Relaxed point defects in Si3GeBr2H2 (Pm)

Each is one defect in a periodic cell, named by the atoms that it adds and removes. Nearby atoms may have rearranged, and its site needn't be the most stable one. Unless it was free, the lattice is the bulk crystal's, which may come from another functional.

H in place of one Si atom (Br12Ge6H13Si17, charge -2, atomic moments summing to 0.5 μB), loosely relaxed in r2SCAN+rVV10:
48
Lattice="-6.7825 0 6.5998 6.7825 0 6.5999 0 11.75 0" pbc="T T T"
Ge 2.48 0.191 2.601
Si -1.18 1.957 2.557
Ge 2.497 3.735 2.605
Si -1.18 5.827 2.576
Ge 2.178 7.831 2.618
Si -1.189 9.834 2.573
Si 0.075 0.033 3.156
Si 0.084 3.875 3.167
Si 3.339 5.864 3.326
Si -0.131 7.832 3.298
Si 3.327 9.811 3.309
Br 0.063 3.919 5.431
Br 0.05 11.728 5.419
Br 3.721 1.975 5.489
Br -3.387 5.867 5.513
Br -3.402 9.81 5.508
Br -3.359 1.957 5.554
Br 3.338 5.891 5.592
Br -0.089 7.829 5.551
Br 3.335 9.768 5.577
H -0.978 2.014 7.303
H 2.156 7.836 7.636
H 2.008 0.105 7.699
H 5.535 1.967 7.669
H 2.014 3.83 7.709
H -4.286 3.946 7.66
H 5.589 5.923 7.687
H -4.593 7.816 7.669
H 5.569 9.725 7.685
H -4.296 11.722 7.655
H -1.14 5.812 7.824
H -1.144 9.855 7.806
H -0.592 1.848 7.938
Ge 2.218 7.836 9.182
Ge 1.993 0.07 9.252
Ge 2 3.861 9.263
Si -1.17 5.856 9.321
Si -1.181 9.812 9.303
Si -2.462 1.962 9.872
Si 3.333 1.963 9.9
Si 3.323 5.813 9.859
Si -0.064 7.84 9.941
Si 3.313 9.864 9.856
Si -0.373 0.175 10.052
Si -0.359 3.744 10.068
Br -0.007 7.849 12.194
Br 0.042 4.003 12.31
Br 0.017 11.687 12.294

Br in place of one Ge atom (Br13Ge5H12Si18, charge +1), loosely relaxed in r2SCAN+rVV10:
48
Lattice="-6.7825 0 6.5998 6.7825 0 6.5999 0 11.75 0" pbc="T T T"
H -0.832 1.839 1.142
H -0.811 9.907 1.148
Si -0.995 1.909 2.625
Ge 2.195 3.914 2.632
Si -1.199 5.883 2.625
Ge 2.203 7.845 2.648
Si -0.988 9.857 2.629
Si -0.076 3.944 3.357
Si 3.426 5.872 3.365
Si -0.074 7.818 3.368
Si 0.161 0.013 3.537
Si 3.333 1.982 3.519
Si 3.358 9.749 3.54
Br -3.295 2.113 5.403
Br -3.305 9.637 5.38
Br -0.01 3.945 5.589
Br -3.436 5.88 5.58
Br 3.411 5.869 5.592
Br -0.019 7.809 5.6
Br 3.353 1.943 5.723
Br 3.348 9.797 5.742
Br -0.051 0.011 5.753
H -4.042 11.673 6.448
H 2.207 0.02 7.583
H 2.155 4.019 7.6
H 2.147 7.696 7.596
H -4.487 3.784 7.695
H -1.149 5.872 7.73
H 5.604 5.885 7.732
H -4.481 7.981 7.711
H -1.415 2.001 7.765
H -1.426 9.747 7.772
Br -4.352 11.739 7.889
Ge 2.252 0.005 9.124
Ge 2.227 3.916 9.139
Ge 2.223 7.829 9.132
Si -1.242 1.936 9.247
Si -1.13 5.874 9.222
Si -1.234 9.811 9.251
Si 3.471 9.801 9.742
Si 3.472 1.951 9.769
Si -0.046 0.001 9.852
Si -0.056 3.892 9.948
Si 3.338 5.874 9.949
Si -0.053 7.85 9.949
Br -0.092 11.744 12.088
Br -0.02 3.888 12.18
Br -0.016 7.858 12.18

Br in place of one Ge atom (Br13Ge5H12Si18, charge +3), relaxed in r2SCAN+rVV10:
48
Lattice="-6.7825 0 6.5998 6.7825 0 6.5999 0 11.75 0" pbc="T T T"
H -1.114 1.956 1.122
H -1.098 9.76 1.109
H -1.124 5.844 1.159
Br 2.262 0.027 2.49
Si -1.111 2.009 2.616
Ge 2.21 3.949 2.602
Ge 2.212 7.763 2.57
Si -1.112 9.703 2.6
Si -1.152 5.857 2.652
Si -0.037 3.938 3.412
Si -3.381 5.85 3.394
Si 3.45 5.86 3.378
Si -0.025 7.781 3.397
Si -3.352 9.748 3.367
Si -0.233 11.724 3.388
H -5.012 1.005 5.533
Br -3.554 1.82 5.531
Br 3.421 1.872 5.552
Br -0.07 3.827 5.628
Br -3.397 5.793 5.617
Br 3.384 5.853 5.594
Br 0.035 7.814 5.61
Br -3.333 9.773 5.595
Br 3.454 9.81 5.558
Br 0.026 11.723 5.552
H 2.246 3.955 7.611
H -4.48 7.844 7.634
H 2.294 11.632 7.566
H -1.151 1.923 7.682
H -4.554 3.895 7.659
H -1.114 5.934 7.739
H 2.243 7.807 7.681
H -1.084 9.769 7.734
Ge 2.313 11.668 9.107
Si -1.088 1.939 9.173
Ge 2.244 3.943 9.154
Si -1.112 5.881 9.231
Ge 2.276 7.8 9.225
Si -1.048 9.763 9.226
Si 3.372 1.938 9.77
Si -0.025 3.921 9.937
Si 0.04 11.745 9.851
Si -3.285 2.106 9.982
Si 0.013 7.796 10.023
Si -3.239 9.548 10.001
Br 0.246 0.076 12.168
Br -0.028 3.89 12.166
Br -0.006 7.852 12.243

Br in place of one Ge atom (Br13Ge5H12Si18, charge -1), loosely relaxed in r2SCAN+rVV10:
48
Lattice="-6.7825 0 6.5998 6.7825 0 6.5999 0 11.75 0" pbc="T T T"
H -0.655 1.707 1.223
H -1.112 5.737 1.179
H -0.86 9.805 1.155
Si -1.039 9.713 2.635
Si -0.824 1.707 2.709
Si -1.126 5.764 2.672
Ge 2.271 8.114 2.731
Ge 2.351 3.739 2.795
Si -3.202 1.916 3.133
Si -3.42 5.891 3.329
Si -0.012 7.723 3.349
Si 0.032 3.799 3.412
Si 3.375 5.946 3.365
Si 2.922 10.712 3.522
Si 0.321 11.434 3.597
Si 3.494 1.636 3.659
Br -3.264 2.092 5.363
Br -3.322 9.525 5.359
Br -3.45 5.873 5.576
Br 3.433 5.98 5.619
Br -0.064 7.74 5.607
Br 0.028 3.862 5.661
Br 3.25 10.026 5.691
Br -0.166 11.635 5.807
Br 3.592 2.117 5.874
H -4.047 10.942 6.441
H 2.368 0.034 7.534
Br -4.532 0.026 7.615
H 2.249 4.073 7.584
H 2.104 7.718 7.585
H -1.465 2.235 7.758
H -4.41 3.653 7.841
H -1.18 5.926 7.757
H -4.613 8.013 7.77
H -1.693 9.793 7.763
Ge 2.284 0.028 9.069
Ge 2.314 3.91 9.116
Ge 2.122 7.851 9.124
Si -1.193 2.055 9.216
Si -1.537 10.017 9.235
Si -1.159 5.945 9.251
Si -0.051 0.06 9.626
Si 3.427 9.779 9.672
Si 0.007 3.964 9.92
Si -0.23 8.03 9.899
Br -0.125 0.02 11.885
Br -0.072 7.961 12.142
Br 0.086 3.961 12.162

Br in place of one Ge atom (Br13Ge5H12Si18, charge -3), loosely relaxed in r2SCAN+rVV10:
48
Lattice="-6.7825 0 6.5998 6.7825 0 6.5999 0 11.75 0" pbc="T T T"
H -0.704 1.807 1.195
H -1.125 5.872 1.187
H -0.642 9.936 1.168
Si -0.942 9.919 2.631
Si -0.958 1.813 2.67
Si -1.107 5.874 2.682
Ge 2.361 3.721 2.794
Ge 2.366 8.1 2.814
Si -3.398 5.896 3.309
Si 3.327 5.911 3.272
Si 0.013 7.87 3.336
Si 0.007 3.873 3.35
Si 3.206 1.487 3.642
Si 0.369 11.728 3.587
Si 3.121 10.39 3.725
Br -3.301 9.571 5.198
Br -3.362 2.091 5.255
Br -0.048 3.921 5.622
Br -3.441 5.862 5.567
Br 3.424 5.893 5.554
Br -0.044 7.83 5.61
Br -0.21 11.737 5.839
Br 3.48 2.041 5.887
Br 3.5 9.736 5.975
H -3.95 10.997 6.482
H 2.145 0.07 7.459
H 2.127 4.184 7.569
H 2.062 7.544 7.572
Br -4.397 0.024 7.67
H -1.524 2.132 7.81
H -4.476 3.643 7.832
H -1.137 5.936 7.753
H -4.462 8.174 7.85
H -1.589 9.644 7.859
Ge 2.209 0.032 8.989
Ge 2.208 3.956 9.094
Ge 2.189 7.825 9.086
Si -1.18 5.913 9.248
Si -1.365 1.973 9.291
Si -1.425 9.836 9.337
Si 3.48 9.814 9.483
Si 3.474 1.972 9.597
Si -0.106 0.014 9.679
Si -0.096 3.895 9.883
Si -0.114 7.93 9.916
Br -0.063 0.016 11.946
Br 0.03 3.924 12.141
Br 0.053 7.86 12.172

Br in place of one Ge atom (Br13Ge5H12Si18, charge +2, atomic moments summing to 0.4 μB), loosely relaxed in r2SCAN+rVV10:
48
Lattice="-6.7825 0 6.5998 6.7825 0 6.5999 0 11.75 0" pbc="T T T"
H -1.12 5.833 1.146
H -1.128 9.822 1.148
H -1.144 1.886 1.171
Ge 2.212 3.885 2.613
Si -1.114 5.852 2.64
Ge 2.214 7.833 2.574
Si -1.185 9.746 2.639
Si -1.165 1.948 2.666
Si -3.41 9.716 3.321
Si -0.055 3.888 3.388
Si -3.345 5.857 3.374
Si 3.39 5.866 3.351
Si -0.044 7.824 3.363
Si -0.305 11.713 3.479
H -5.02 0.991 5.532
Br -3.577 1.811 5.521
Br 3.41 1.849 5.581
Br -0.062 3.843 5.617
Br -3.382 5.801 5.603
Br 3.387 5.857 5.577
Br 0.018 7.811 5.586
Br -3.381 9.75 5.558
Br 3.431 9.868 5.554
Br -0.028 11.723 5.676
H 2.242 11.665 7.546
H 2.211 3.988 7.619
H -4.467 7.885 7.635
H -1.166 1.983 7.733
H -4.511 3.818 7.67
H -1.127 5.897 7.735
H 2.217 7.742 7.656
H -1.091 9.751 7.751
Br -3.987 -0.001 8.902
Ge 2.3 11.674 9.087
Si -1.033 1.994 9.22
Ge 2.231 3.981 9.164
Si -1.164 5.876 9.227
Ge 2.244 7.758 9.201
Si -1.018 9.728 9.243
Si 3.334 1.963 9.752
Si 0.04 11.744 9.838
Si -3.215 2.074 10.01
Si -0.008 3.972 9.957
Si 0.007 7.759 10
Si -3.216 9.642 9.981
Br 0.233 0.076 12.166
Br -0.012 3.908 12.191
Br -0.002 7.835 12.227

Br in place of one Ge atom (Br13Ge5H12Si18, charge -2, atomic moments summing to 0.5 μB), loosely relaxed in r2SCAN+rVV10:
48
Lattice="-6.7825 0 6.5998 6.7825 0 6.5999 0 11.75 0" pbc="T T T"
H -0.619 1.715 1.203
H -1.103 5.748 1.177
H -0.821 9.871 1.158
Si -1.017 9.773 2.636
Si -0.87 1.718 2.676
Si -1.11 5.78 2.672
Ge 2.365 3.707 2.818
Ge 2.328 8.11 2.761
Si 3.347 5.92 3.321
Si 0.007 7.762 3.322
Si 0.025 3.795 3.384
Si 2.966 10.624 3.581
Si 0.325 11.515 3.597
Si 3.418 1.582 3.694
Br -3.289 2.132 5.253
Br -3.376 9.566 5.323
Br -0.001 3.862 5.643
Br -3.434 5.872 5.555
Br 3.418 5.957 5.59
Br -0.074 7.756 5.589
Br 3.289 9.963 5.787
Br -0.22 11.648 5.822
Br 3.589 2.112 5.92
H -3.981 11.066 6.495
H 2.231 0.003 7.499
Br -4.418 0.184 7.635
H 2.155 4.169 7.555
H 2.088 7.663 7.584
H -1.164 5.914 7.749
H -1.475 2.18 7.802
H -4.545 8.067 7.795
H -1.622 9.751 7.811
H -4.409 3.605 7.861
Ge 2.245 0.019 9.033
Ge 2.259 3.932 9.076
Ge 2.148 7.833 9.119
Si -1.173 5.928 9.243
Si -1.242 2.013 9.27
Si -1.502 9.932 9.294
Si 3.541 1.938 9.611
Si 3.436 9.787 9.627
Si -0.073 0.02 9.675
Si -0.03 3.944 9.91
Si 3.378 5.881 9.903
Si -0.192 7.987 9.906
Br -0.076 0.015 11.938
Br 0.089 3.954 12.159
Br -0.047 7.91 12.16

Br in place of one Si atom (Br13Ge6H12Si17, charge +1), relaxed in r2SCAN+rVV10:
48
Lattice="-6.7825 0 6.5998 6.7825 0 6.5999 0 11.75 0" pbc="T T T"
H -0.738 1.96 0.952
H -1.047 5.904 1.147
H -1.041 9.76 1.143
Si -1.068 1.958 2.403
Ge 2.008 4.256 2.433
Ge 2.014 11.425 2.431
Si -1.133 5.919 2.638
Si -1.131 9.747 2.634
Ge 2.303 7.838 2.67
Si -3.37 5.89 3.302
Si -3.368 9.777 3.297
Si -0.142 0.005 3.358
Si -0.146 3.914 3.36
Si 0.011 7.834 3.404
Br 4.052 1.954 4.572
Br -3.23 1.954 5.095
Br -3.301 5.874 5.533
Br -3.294 9.791 5.528
Br 0.054 0.074 5.569
Br 0.048 3.84 5.571
Br 3.484 5.785 5.622
Br 0.062 7.831 5.633
Br 3.48 9.877 5.622
H 2.057 4.229 7.52
H 2.052 11.437 7.522
H -4.941 4.768 7.581
H 2.23 7.832 7.64
H -4.918 10.928 7.573
H -4.44 7.838 7.723
H -1.083 5.839 7.756
H -1.089 9.821 7.754
Br -4.328 1.969 8.056
H -1.606 1.953 8.25
Ge 2.273 3.978 9.026
Ge 2.27 11.687 9.028
Si -1.06 5.856 9.248
Ge 2.256 7.833 9.184
Si -1.061 9.811 9.246
Si 3.434 1.957 9.465
Si -1.07 1.955 9.634
Si 0.093 3.949 10.007
Si -3.267 5.859 10.008
Si -0.006 7.834 9.974
Si -3.268 9.815 10.008
Si 0.094 11.713 10.012
Br 0.207 4.026 12.229
Br 0.038 7.825 12.205
Br 0.199 11.618 12.234

Br in place of one Si atom (Br13Ge6H12Si17, charge +3), relaxed in r2SCAN+rVV10:
48
Lattice="-6.7825 0 6.5998 6.7825 0 6.5999 0 11.75 0" pbc="T T T"
H -1.112 9.77 1.087
H -1.14 5.917 1.156
Si -1.08 2.022 2.537
Ge 2.275 4.007 2.571
Si -1.112 5.911 2.649
Ge 2.246 7.852 2.626
Si -1.14 9.771 2.58
Ge 2.28 11.678 2.612
Si -0.053 0.013 3.194
Si -3.375 9.782 3.313
Si 3.178 1.978 3.392
Si -0.006 3.958 3.353
Si -3.334 5.929 3.412
Si 3.405 5.926 3.395
Si -0.022 7.861 3.386
Si 3.393 9.76 3.451
Br -0.195 0.131 5.547
H -1.654 0.964 5.547
Br -3.168 1.882 5.545
Br -3.409 9.813 5.541
Br 3.435 1.987 5.557
Br 0.039 3.929 5.583
Br -3.371 5.856 5.63
Br 3.434 5.887 5.609
Br -0.006 7.918 5.61
Br 3.347 9.858 5.666
H 2.209 0.032 7.6
H 5.686 2.035 7.645
H -4.479 3.936 7.631
H 2.277 3.97 7.643
H -1.091 5.896 7.723
H 2.246 7.761 7.654
H -4.473 7.895 7.685
H -4.502 11.725 7.667
H -1.188 9.79 7.763
Ge 2.296 0.01 9.139
Br -1.153 1.919 9.097
Ge 2.347 3.963 9.183
Si -1.175 5.958 9.21
Ge 2.267 7.827 9.194
Si -1.188 9.753 9.255
Si 3.456 1.965 9.823
Si 0.143 4.203 10.019
Si 0.02 7.854 10.002
Si 0.077 11.584 9.995
Br 0.018 0.08 12.162
Br 0.046 3.908 12.17
Br -0.004 7.849 12.219

Br in place of one Si atom (Br13Ge6H12Si17, charge -1), loosely relaxed in r2SCAN+rVV10:
48
Lattice="-6.7825 0 6.5998 6.7825 0 6.5999 0 11.75 0" pbc="T T T"
Si -1.197 1.911 2.444
Si -1.278 5.824 2.512
Si -1.13 9.761 2.49
Ge 2.628 0.223 2.586
Ge 2.328 3.953 2.56
Ge 2.211 7.945 2.603
Si 0.143 0.019 2.984
Si -0.037 3.885 3.044
Si 3.319 5.98 3.324
Si -0.106 7.795 3.267
Si -3.35 9.726 3.344
Si 3.462 9.857 3.379
Br 0.093 11.594 5.224
Br 0.017 4.109 5.316
Br -3.413 1.914 5.384
Br -3.44 5.75 5.521
Br -0.049 7.794 5.512
Br 3.309 5.928 5.577
Br -3.256 9.673 5.585
Br 3.375 9.838 5.628
Br 3.324 2.046 5.688
H -0.656 2.567 6.449
H 5.58 2 7.561
H -4.286 3.932 7.622
H 5.447 5.935 7.627
H 5.495 9.54 7.626
H -3.934 0.2 7.655
Br -0.832 1.784 7.708
H 1.728 3.839 7.69
H 2.178 7.797 7.671
H -4.499 7.93 7.658
H -1.214 5.744 7.792
H 1.875 11.443 7.788
H -0.944 9.944 7.973
Ge 1.841 3.703 9.234
Ge 2.24 7.751 9.216
Si -1.222 5.755 9.29
Ge 2.067 11.575 9.321
Si -1.028 9.787 9.462
Si 3.294 1.831 9.73
Si 3.225 5.68 9.875
Si -0.037 7.708 9.993
Si -2.947 2.28 10.098
Si -0.606 3.551 10.067
Si -0.125 0.058 10.375
Br 0.022 7.652 12.241
Br -0.166 3.795 12.281
Br 0.236 11.478 12.629

Br in place of one Si atom (Br13Ge6H12Si17, charge -3), loosely relaxed in r2SCAN+rVV10:
48
Lattice="-6.7825 0 6.5998 6.7825 0 6.5999 0 11.75 0" pbc="T T T"
Si -1.147 1.964 2.334
Si -1.234 9.745 2.411
Ge 2.401 0.082 2.468
Ge 2.269 7.761 2.511
Si -1.128 5.805 2.572
Ge 2.439 3.592 2.738
Si 0.025 11.699 2.804
Si 0.032 3.831 3.213
Si -0.053 7.82 3.158
Br -0.025 11.566 5.06
Br -3.428 1.986 5.2
Br -0.035 7.765 5.42
Br 3.334 9.708 5.422
Br -0.084 3.815 5.475
Br -3.413 5.779 5.523
Br 3.379 5.876 5.54
Br -3.303 9.766 5.565
Br 3.143 1.753 5.858
H -4.193 0.15 7.542
H 5.686 2.227 7.472
H 2.187 4.232 7.484
H -4.493 7.678 7.567
H 5.3 9.444 7.574
Br -1.342 0.992 7.716
H 5.557 5.758 7.682
H 2.084 7.871 7.732
H 1.893 11.422 7.702
H -4.275 3.6 7.776
H -1.135 6.2 7.751
H -0.784 9.71 7.928
Ge 2.259 3.992 9.006
H -0.779 3.008 9.079
Si -1.156 6.063 9.24
Ge 1.911 11.731 9.229
Ge 2.198 7.889 9.28
Si -1.056 9.963 9.38
Si 3.328 1.907 9.54
Si -0.008 4.093 9.74
Si -3.375 9.769 9.751
Si -3.412 5.768 9.872
Si 3.403 5.894 9.869
Si 3.34 9.901 9.915
Si -0.071 7.961 10.1
Si -0.439 0.397 10.181
Si -2.889 1.72 10.194
Br -0.124 3.763 11.956
Br 0.026 7.644 12.328
Br 0.093 11.474 12.546

Br in place of one Si atom (Br13Ge6H12Si17, charge -5), loosely relaxed in r2SCAN+rVV10:
48
Lattice="-6.7825 0 6.5998 6.7825 0 6.5999 0 11.75 0" pbc="T T T"
Si -1.06 2.082 2.262
Ge 2.262 7.971 2.395
Ge 2.424 0.137 2.529
Ge 2.053 4.009 2.475
Si -1.107 5.762 2.457
Si -1.309 9.74 2.497
Si 0.013 11.718 2.652
Si -0.075 7.816 3.071
Si 3.28 2.178 3.395
Si -0.122 3.899 3.544
Br -3.573 1.851 5.029
Br -0.11 0.106 5.09
Br 3.408 5.972 5.338
Br 0.078 7.773 5.341
Br 3.493 9.828 5.305
Br -3.238 5.826 5.433
Br 2.933 2.305 5.634
Br -3.224 9.69 5.618
Br -6.233 10.829 6.891
Br -1.279 3.335 7.159
H 5.705 2.262 7.378
H -4.545 3.881 7.539
H 2.158 4.308 7.463
H -4.503 7.865 7.454
H 5.539 5.893 7.57
H -1.024 6.22 7.63
H 2.417 11.062 7.628
H -3.932 0.502 7.678
H 2.25 7.907 7.667
H -1.012 9.322 7.668
H 5.058 9.419 7.701
H -0.879 0.925 8.587
Ge 2.273 3.911 8.957
Si -0.854 9.993 9.023
Ge 1.863 11.593 9.027
Si -1.122 5.965 9.091
Ge 2.222 7.853 9.221
Si 3.395 1.773 9.344
Si -1.227 2.066 9.48
Si -3.143 9.865 9.625
Si -3.418 5.942 9.656
Si -0.003 4.001 9.755
Si 3.431 5.859 9.773
Si -0.115 7.93 9.861
Si 3.318 9.882 9.967
Br -0.73 0.908 11.398
Br 0.202 4.275 12.038
Br -0.015 7.817 12.122

Br in place of one Si atom (Br13Ge6H12Si17, charge +2, atomic moments summing to 0.5 μB), loosely relaxed in r2SCAN+rVV10:
48
Lattice="-6.7825 0 6.5998 6.7825 0 6.5999 0 11.75 0" pbc="T T T"
H -1.115 5.934 1.152
Si -1.095 2.025 2.541
Ge 2.315 3.98 2.546
Si -1.097 5.918 2.644
Ge 2.262 7.823 2.617
Si -1.178 9.767 2.586
Ge 2.22 11.646 2.636
Si -0.101 -0.001 3.209
Si 3.203 1.925 3.34
Si 0.024 3.953 3.323
Si -3.306 5.938 3.412
Si 3.454 5.9 3.375
Si -0.012 7.864 3.369
Si 3.403 9.743 3.43
Br -3.176 1.913 5.537
Br 3.599 2.031 5.48
Br -3.442 9.889 5.543
Br -0.234 0.131 5.554
H -1.706 0.99 5.551
Br 0.096 3.896 5.558
Br -3.285 5.915 5.641
Br 3.44 5.882 5.6
Br -0.012 7.952 5.598
Br 3.348 9.868 5.652
H 2.189 0.062 7.577
H 5.691 2.022 7.649
H -4.436 3.9 7.609
H 2.225 3.997 7.713
H 2.25 7.798 7.674
H -4.473 7.893 7.676
H 5.629 9.811 7.694
H -4.575 11.731 7.692
H -0.996 5.818 7.796
H -1.158 9.775 7.783
Br -1.361 1.552 8.818
Ge 2.263 0.047 9.116
Ge 2.258 7.83 9.216
Ge 2.276 4.026 9.257
Si -1.094 5.883 9.285
Si -1.16 9.699 9.273
Si 3.428 2.018 9.797
Si 3.366 9.813 9.907
Si 0.023 11.587 9.929
Si 0.008 7.811 10.015
Si 0.087 4.083 10.162
Br 0.01 0.241 12.08
Br 0.008 7.912 12.239
Br 0.19 4.075 12.374

Br in place of one Si atom (Br13Ge6H12Si17, charge -2, atomic moments summing to 0.5 μB), loosely relaxed in r2SCAN+rVV10:
48
Lattice="-6.7825 0 6.5998 6.7825 0 6.5999 0 11.75 0" pbc="T T T"
Si -1.141 1.954 2.366
Si -1.263 9.75 2.424
Ge 2.373 11.73 2.442
Ge 2.232 7.683 2.497
Si -1.075 5.773 2.567
Ge 2.553 3.553 2.735
Si 0.007 11.687 2.861
Si 0.106 3.783 3.239
Si -0.075 7.808 3.173
Si -3.328 5.902 3.275
Br -0.019 11.561 5.102
Br -3.427 2.008 5.243
Br -0.048 7.773 5.427
Br 3.305 9.684 5.405
Br -0.032 3.8 5.487
Br -3.395 5.806 5.524
Br 3.392 5.862 5.55
Br -3.36 9.809 5.556
Br 3.188 1.719 5.805
H -4.217 0.098 7.518
H 5.694 2.198 7.5
H 2.207 4.208 7.494
H -4.513 7.618 7.555
H 5.291 9.499 7.574
Br -1.342 1.12 7.713
H 5.617 5.744 7.676
H 2.107 7.88 7.712
H 1.776 11.559 7.71
H -4.177 3.554 7.776
H -1.105 6.18 7.754
H -0.883 9.755 7.857
Ge 2.286 4.017 9.023
Ge 1.852 0.068 9.243
H -0.725 3.016 9.19
Si -1.129 6.075 9.245
Ge 2.241 7.898 9.257
Si -1.124 9.908 9.325
Si 3.332 1.942 9.592
Si -3.419 9.675 9.744
Si 0.038 4.134 9.8
Si -3.372 5.746 9.896
Si 3.298 9.944 9.908
Si -0.572 0.348 10.085
Si -0.029 7.97 10.077
Si -2.909 1.57 10.181
Br -0.064 3.817 12.015
Br 0.012 7.749 12.308
Br -0.044 11.602 12.394

Br in place of one H atom (Br13Ge6H11Si18, charge -2), loosely relaxed in r2SCAN+rVV10:
48
Lattice="-6.7825 0 6.5998 6.7825 0 6.5999 0 11.75 0" pbc="T T T"
H -0.841 2.031 0.886
H -0.828 9.729 0.886
Si -1.001 1.864 2.358
Si -1.001 9.888 2.357
Ge 2.285 3.862 2.599
Si -1.148 5.875 2.55
Ge 2.286 7.891 2.603
Ge 2.046 0.002 3.207
Si -0.045 3.874 3.177
Si -0.047 7.877 3.177
Si 3.382 1.962 3.605
Si 3.381 9.794 3.615
Si -0.31 0.003 3.653
Br -3.233 2.109 5.177
Br -3.236 9.644 5.168
Br 0.033 3.86 5.431
Br 0.024 7.889 5.432
Br -3.321 5.875 5.525
Br 3.427 5.871 5.494
Br 3.546 2.239 5.829
Br 3.537 9.501 5.838
Br -0.22 11.74 6.65
H 2.624 0.009 7.367
Br -4.057 11.736 7.519
H 2.044 4.218 7.553
H 2.034 7.528 7.556
H -4.338 3.713 7.668
H 5.577 5.871 7.657
H -4.337 8.046 7.672
H -1.616 2.557 7.809
H -1.027 5.878 7.755
H -1.615 9.186 7.824
Ge 2.309 0.003 8.874
Si -0.096 -0.001 9.082
Ge 2.211 3.943 9.065
Ge 2.211 7.808 9.066
Si -1.276 2.021 9.167
Si -1.085 5.876 9.249
Si -1.275 9.728 9.181
Si 3.488 1.973 9.539
Si 3.488 9.783 9.531
Si -3.363 5.878 9.84
Si 3.383 5.877 9.876
Si -0.034 3.878 9.956
Si -0.032 7.874 9.967
Br -0.062 11.749 11.594
Br 0.147 3.94 12.193
Br 0.142 7.797 12.204

Br in place of one H atom (Br13Ge6H11Si18, charge -1, atomic moments summing to 0.4 μB), loosely relaxed in r2SCAN+rVV10:
48
Lattice="-6.7825 0 6.5998 6.7825 0 6.5999 0 11.75 0" pbc="T T T"
H -0.739 1.789 1.094
H -0.725 9.958 1.092
Si -1.022 1.881 2.557
Ge 2.278 3.875 2.62
Si -1.135 5.875 2.584
Ge 2.276 7.881 2.629
Si -1.023 9.87 2.552
Ge 2.151 0.002 3.283
Si -0.029 3.901 3.268
Si -0.034 7.85 3.271
Si 3.44 1.999 3.578
Si 3.44 9.757 3.592
Si -0.208 0.001 3.779
Br -3.337 2.03 5.223
Br -3.337 9.719 5.212
Br 0.026 3.896 5.516
Br -3.348 5.871 5.519
Br 3.456 5.869 5.5
Br 0.017 7.852 5.519
Br 3.632 2.203 5.803
Br 3.63 9.534 5.815
Br -0.231 11.745 6.289
H 2.63 0.011 7.293
H 2.131 4.176 7.518
H 2.119 7.563 7.52
Br -4.536 11.728 7.533
H -1.638 2.515 7.689
H -4.405 3.72 7.685
H -1.08 5.882 7.695
H 5.656 5.875 7.689
H -4.406 8.039 7.694
H -1.639 9.233 7.703
Ge 2.312 0.003 8.795
Ge 2.237 3.948 9.041
Ge 2.238 7.802 9.041
Si -0.085 0.002 9.11
Si -1.264 2.038 9.056
Si -1.262 9.716 9.068
Si -1.094 5.88 9.189
Si 3.446 1.96 9.585
Si 3.446 9.795 9.572
Si -0.026 3.887 9.878
Si -3.352 5.879 9.851
Si 3.39 5.876 9.875
Si -0.021 7.871 9.888
Br -0.052 0.001 11.48
Br 0.118 3.91 12.116
Br 0.12 7.83 12.125

One H vacancy (Br24Ge12H23Si36, charge -1), relaxed in r2SCAN+rVV10:
95
Lattice="-13.5649 0 -0.0001 -6.7825 -11.75 0 -6.7825 0 13.1996" pbc="T T T"
H -18.097 -7.82 1.039
H -11.3 -7.828 1.032
H -11.314 -3.931 1.04
H -4.52 -3.923 1.032
H -4.503 -0.001 1.029
H -14.69 -9.796 1.114
H -7.909 -9.782 1.118
H -14.708 -5.885 1.116
H -7.928 -5.865 1.117
H -14.69 -1.971 1.118
H -7.909 -1.959 1.115
Ge -11.304 0.001 2.128
Si -14.746 -9.802 2.609
Si -7.877 -9.828 2.613
Ge -18.07 -7.88 2.588
Ge -11.304 -7.832 2.58
Si -14.697 -5.874 2.612
Si -7.916 -5.876 2.612
Ge -11.288 -3.869 2.589
Ge -4.522 -3.918 2.58
Si -7.964 -1.951 2.611
Si -14.66 -1.922 2.614
Ge -4.523 0 2.578
Si -20.224 -11.749 3.282
Si -17.015 -9.92 3.274
Si -10.133 -9.792 3.301
Si -13.604 -7.852 3.304
Si -6.803 -7.839 3.301
Si -16.949 -5.894 3.308
Si -10.168 -5.852 3.309
Si -13.586 -3.909 3.301
Si -6.821 -3.897 3.305
Si -3.35 -1.955 3.3
Si -10.232 -1.826 3.275
Si -6.819 0 3.295
Br -16.931 -9.779 5.546
Br -10.166 -9.784 5.549
Br -16.949 -1.966 5.548
Br -10.15 -1.97 5.547
Br -6.76 -0.001 5.545
Br -20.352 -7.816 5.552
Br -13.551 -7.831 5.552
Br -16.943 -5.862 5.555
Br -10.161 -5.888 5.556
Br -13.57 -3.936 5.552
Br -6.769 -3.921 5.554
Br -13.576 -0.001 5.557
H -18.082 -7.842 7.595
H -11.306 -7.823 7.59
H -18.089 -3.928 7.589
H -11.3 -3.909 7.595
H -11.294 0 7.592
H -4.516 0.001 7.573
H -21.464 -9.797 7.666
H -14.712 -9.784 7.666
H -14.697 -5.872 7.676
H -7.915 -5.879 7.677
H -14.681 -1.955 7.665
H -7.929 -1.968 7.667
Ge -18.083 -7.834 9.139
Ge -11.3 -7.832 9.134
Ge -18.082 -3.916 9.133
Ge -11.3 -3.914 9.139
Ge -18.082 0.001 9.117
Ge -11.298 0.001 9.134
Si -21.473 -9.793 9.158
Si -14.694 -9.792 9.159
Si -21.475 -5.875 9.169
Si -14.693 -5.875 9.169
Si -14.69 -1.957 9.158
Si -7.912 -1.958 9.159
Si -20.366 -11.749 9.876
Si -23.717 -9.791 9.869
Si -16.935 -9.791 9.879
Si -20.37 -7.834 9.88
Si -13.587 -7.834 9.878
Si -16.938 -5.873 9.878
Si -10.155 -5.873 9.878
Si -20.369 -3.914 9.878
Si -13.587 -3.913 9.879
Si -16.934 -1.955 9.868
Si -10.153 -1.954 9.879
Si -6.803 0.001 9.871
Br -23.731 -9.81 12.101
Br -16.932 -9.791 12.116
Br -20.345 -7.838 12.119
Br -13.557 -7.831 12.116
Br -16.942 -5.869 12.116
Br -10.159 -5.882 12.116
Br -20.339 -3.92 12.116
Br -13.563 -3.913 12.119
Br -10.149 -1.959 12.116
Br -16.948 -1.94 12.1
Br -13.555 -0.001 12.114
Br -6.745 -0.001 12.104
